Relaxed point defects in MgTe2Be2Se (P3m1)

Each is one defect in a periodic cell, named by the atoms that it adds and removes. Nearby atoms may have rearranged, and its site needn't be the most stable one. Unless it was free, the lattice is the bulk crystal's, which may come from another functional.

One interstitial H atom (Be18HMg9Se9Te18, charge +1), loosely relaxed in r2SCAN+rVV10:
55
Lattice="-12.1542 0 0 -6.0771 -10.5258 0 -6.0771 3.5086 10.0086" pbc="T T T"
Mg -12.155 -6.957 0.045
Te -16.197 -7.036 2.77
Te -12.154 -7.049 2.807
Te -8.108 -7.038 2.771
Te -14.181 -3.546 2.767
Te -10.127 -3.548 2.766
Te -6.076 -3.525 2.767
Te -12.152 -0.054 2.759
Te -8.101 -0.03 2.769
Te -4.052 -0.03 2.769
Be -18.229 -8.207 3.445
Be -14.182 -8.222 3.577
Be -10.127 -8.221 3.575
Be -16.22 -4.69 3.553
Be -12.155 -4.707 3.58
Be -8.088 -4.692 3.552
Be -14.195 -1.21 3.559
Be -10.112 -1.214 3.559
Be -6.077 -1.188 3.572
Te -12.152 1.928 5.88
Te -14.185 -8.219 6.014
Te -10.128 -8.216 6.013
Te -16.177 -4.67 6.004
Te -12.156 -4.725 6.017
Te -8.13 -4.68 6.002
Te -10.114 -1.259 6.001
Te -14.187 -1.243 6.001
Te -6.077 -1.186 6.009
H -18.142 -7.082 6.66
Be -14.174 -5.886 6.845
Be -10.138 -5.885 6.845
Be -12.154 -2.397 6.835
Be -16.216 -2.334 6.836
Be -8.088 -2.346 6.834
Be -14.277 1.05 6.85
Be -10.032 1.029 6.841
Be -6.079 1.148 6.829
Be -18.232 -5.347 7
Se -12.156 -2.361 9.049
Se -18.234 1.149 9.047
Se -14.165 1.166 9.045
Se -10.149 1.163 9.038
Se -22.288 -5.857 9.055
Se -14.179 -5.859 9.055
Se -18.233 -5.809 9.105
Se -20.258 -2.343 9.051
Se -16.205 -2.342 9.052
Mg -14.184 -3.518 9.984
Mg -10.127 -3.516 9.984
Mg -16.201 -0.002 9.986
Mg -12.156 -0.032 9.99
Mg -8.115 -0.002 9.986
Mg -14.202 3.503 9.994
Mg -10.111 3.499 9.992
Mg -6.079 3.486 9.968

One interstitial H atom (Be18HMg9Se9Te18, atomic moments summing to 0.6 μB), loosely relaxed in r2SCAN+rVV10:
55
Lattice="-12.1542 0 0 -6.0771 -10.5258 0 -6.0771 3.5086 10.0086" pbc="T T T"
Mg -12.155 -6.934 0.051
Te -12.152 -0.118 2.673
Te -16.214 -7.067 2.788
Te -8.091 -7.067 2.787
Te -12.153 -7.041 2.817
Te -14.191 -3.568 2.78
Te -10.112 -3.57 2.78
Te -6.075 -3.54 2.771
Te -8.11 -0.035 2.777
Te -4.041 -0.036 2.778
Be -18.23 -8.311 3.475
Be -14.184 -8.221 3.587
Be -10.122 -8.221 3.586
Be -16.226 -4.717 3.593
Be -12.153 -4.707 3.599
Be -8.078 -4.718 3.594
Be -14.18 -1.225 3.563
Be -10.125 -1.228 3.563
Be -6.077 -1.196 3.569
Te -12.154 1.856 5.849
Te -14.197 -8.213 6.022
Te -10.112 -8.215 6.022
Te -12.151 -4.708 6.031
Te -8.126 -4.65 6.031
Te -16.176 -4.644 6.029
Te -10.103 -1.25 6.009
Te -14.201 -1.247 6.009
Te -6.075 -1.185 6.002
H -18.21 -6.791 6.459
Be -14.188 -5.862 6.836
Be -10.118 -5.865 6.837
Be -12.153 -2.373 6.835
Be -16.21 -2.345 6.831
Be -8.095 -2.35 6.83
Be -14.218 1.062 6.826
Be -10.09 1.057 6.824
Be -6.078 1.151 6.807
Be -18.227 -5.489 6.989
Se -18.232 1.124 9.028
Se -14.161 1.175 9.045
Se -10.148 1.172 9.043
Se -22.278 -5.858 9.054
Se -14.185 -5.859 9.054
Se -12.155 -2.359 9.059
Se -20.269 -2.331 9.059
Se -16.194 -2.329 9.061
Se -18.231 -5.761 9.164
Mg -6.077 3.466 9.921
Mg -20.247 -7.011 9.99
Mg -16.215 -7.014 9.989
Mg -22.279 -3.52 10.004
Mg -14.186 -3.521 10.002
Mg -16.186 0.009 9.995
Mg -12.155 -0.021 9.991
Mg -8.124 0.007 9.993

One interstitial H atom (Be48HMg24Se24Te48, charge -1), relaxed in r2SCAN+rVV10:
145
Lattice="6.0771 10.5258 -10.0086 6.0771 10.5258 10.0086 12.1542 -7.0172 -10.0086" pbc="T T T"
Be 16.209 2.347 -16.448
Be 14.185 5.852 -16.448
Be 18.234 5.858 -16.434
Te 14.162 -1.151 -14.034
Te 16.207 2.341 -14.011
Te 14.184 5.846 -14.009
Te 18.229 5.843 -13.995
Te 20.257 9.361 -13.997
Be 14.176 1.182 -13.197
Be 12.146 4.7 -13.189
Be 16.206 4.676 -13.19
Be 14.181 8.189 -13.201
Be 18.232 8.187 -13.191
Be 10.13 8.236 -13.14
Se 14.153 1.215 -10.972
Se 12.133 4.744 -10.963
Se 16.203 4.667 -10.964
Se 14.186 8.163 -10.976
Se 18.228 8.189 -10.963
Se 20.267 11.706 -10.966
Se 12.335 -2.443 -10.917
Se 10.129 8.409 -10.924
Mg 8.171 7.093 -10.057
Mg 12.197 -0.088 -10.047
Mg 16.198 0.077 -10.033
Mg 10.144 3.5 -10.042
Mg 14.145 3.548 -10.029
Mg 16.203 7.005 -10.033
Mg 12.089 7.107 -10.04
Mg 14.238 10.494 -10.019
Mg 18.242 10.535 -10.035
Mg 10.127 10.956 -9.976
Te 8.111 -0.005 -7.25
Te 6.083 3.513 -7.254
Te 10.14 3.514 -7.255
Te 8.116 7.027 -7.26
Te 10.131 -3.51 -7.248
Te 14.176 -3.507 -7.197
Te 12.155 0 -7.248
Te 14.178 3.513 -7.242
Te 18.226 3.506 -7.248
Te 12.141 7.02 -7.237
Te 16.189 7.023 -7.245
Te 20.249 7.022 -7.246
Te 6.082 10.529 -7.237
Te 10.133 10.518 -7.199
Te 14.179 10.525 -7.216
Te 18.217 10.537 -7.246
Te 22.28 10.532 -7.247
Te 12.164 14.033 -7.196
Te 16.2 14.045 -7.238
Te 20.253 14.037 -7.242
Be 8.119 2.345 -6.46
Be 6.095 5.861 -6.462
Be 18.213 5.854 -6.451
Be 10.135 -1.172 -6.439
Be 14.173 -1.174 -6.427
Be 12.156 2.337 -6.44
Be 16.203 2.335 -6.438
Be 10.119 5.848 -6.421
Be 14.163 5.853 -6.433
Be 8.116 9.358 -6.427
Be 12.146 9.354 -6.409
Be 16.206 9.358 -6.412
Be 20.242 9.371 -6.45
Be 10.133 12.864 -6.395
Be 14.182 12.876 -6.411
Be 18.222 12.879 -6.433
Te 6.082 -1.187 -4.035
Te 10.133 -1.173 -4.001
Te 4.052 2.34 -4.013
Te 8.12 2.342 -4.036
Te 12.157 2.338 -4.001
Te 16.207 2.34 -4.001
Te 10.1 5.836 -3.975
Te 14.161 5.848 -3.993
Te 6.09 5.858 -4.036
Te 18.209 5.854 -4.027
Te 12.162 9.349 -3.967
Te 16.229 9.345 -3.966
Te 8.106 9.356 -3.988
Te 10.133 12.863 -3.964
Te 14.189 12.862 -3.969
Te 18.224 12.88 -3.993
Te 12.157 16.369 -3.989
Te 16.202 16.406 -3.976
Be 6.11 1.153 -3.256
Be 4.05 4.718 -3.257
Be 10.128 1.17 -3.193
Be 14.184 1.175 -3.183
Be 12.133 4.678 -3.179
Be 16.194 4.681 -3.19
Be 6.08 8.187 -3.191
Be 10.127 8.177 -3.169
Be 14.193 8.186 -3.165
Be 8.107 11.696 -3.175
Be 12.159 11.694 -3.16
Be 16.215 11.689 -3.165
Be 10.13 15.205 -3.175
Be 14.191 15.213 -3.168
Be 8.064 4.655 -3.133
Be 18.268 8.167 -3.126
Se 1.879 1.091 -1.083
Se 6.22 1.089 -1.081
Se 4.047 4.847 -1.083
Se 10.154 1.178 -0.968
Se 12.087 4.666 -0.953
Se 16.154 4.68 -0.964
Se 6.1 8.203 -0.968
Se 10.132 15.2 -0.95
Se 12.152 18.688 -0.966
Se 7.912 4.568 -0.917
Se 10.111 8.149 -0.943
Se 14.223 8.165 -0.94
Se 8.111 11.695 -0.95
Se 12.166 11.688 -0.934
Se 16.247 11.67 -0.94
Se 14.205 15.241 -0.942
Mg 8.073 6.922 -0.05
Mg 2.39 3.3 0.034
Mg 5.705 3.298 0.034
Mg 10.018 3.522 -0.032
Mg 14.129 3.521 -0.021
Mg 18.162 3.48 -0.024
Mg 12.17 7.009 -0.031
Mg 16.303 7.026 -0.039
Mg 6.085 10.527 -0.021
Mg 10.129 10.5 -0.026
Mg 14.203 10.513 -0.024
Mg 8.103 14.035 -0.023
Mg 12.177 14.047 -0.029
Mg 10.131 17.538 -0.021
H 4.044 2.344 0.566
Te 8.103 7.001 2.747
Te 4.05 7.012 2.77
Te 12.155 7.007 2.756
Te 10.128 10.521 2.758
Be 8.103 9.336 3.548
Be 6.085 5.839 3.581
Be 10.126 5.858 3.587
Be 12.158 9.344 3.551
Be 10.131 12.867 3.564
Te 8.1 9.339 5.974
Be 6.08 8.186 6.819
Be 8.072 11.68 6.751
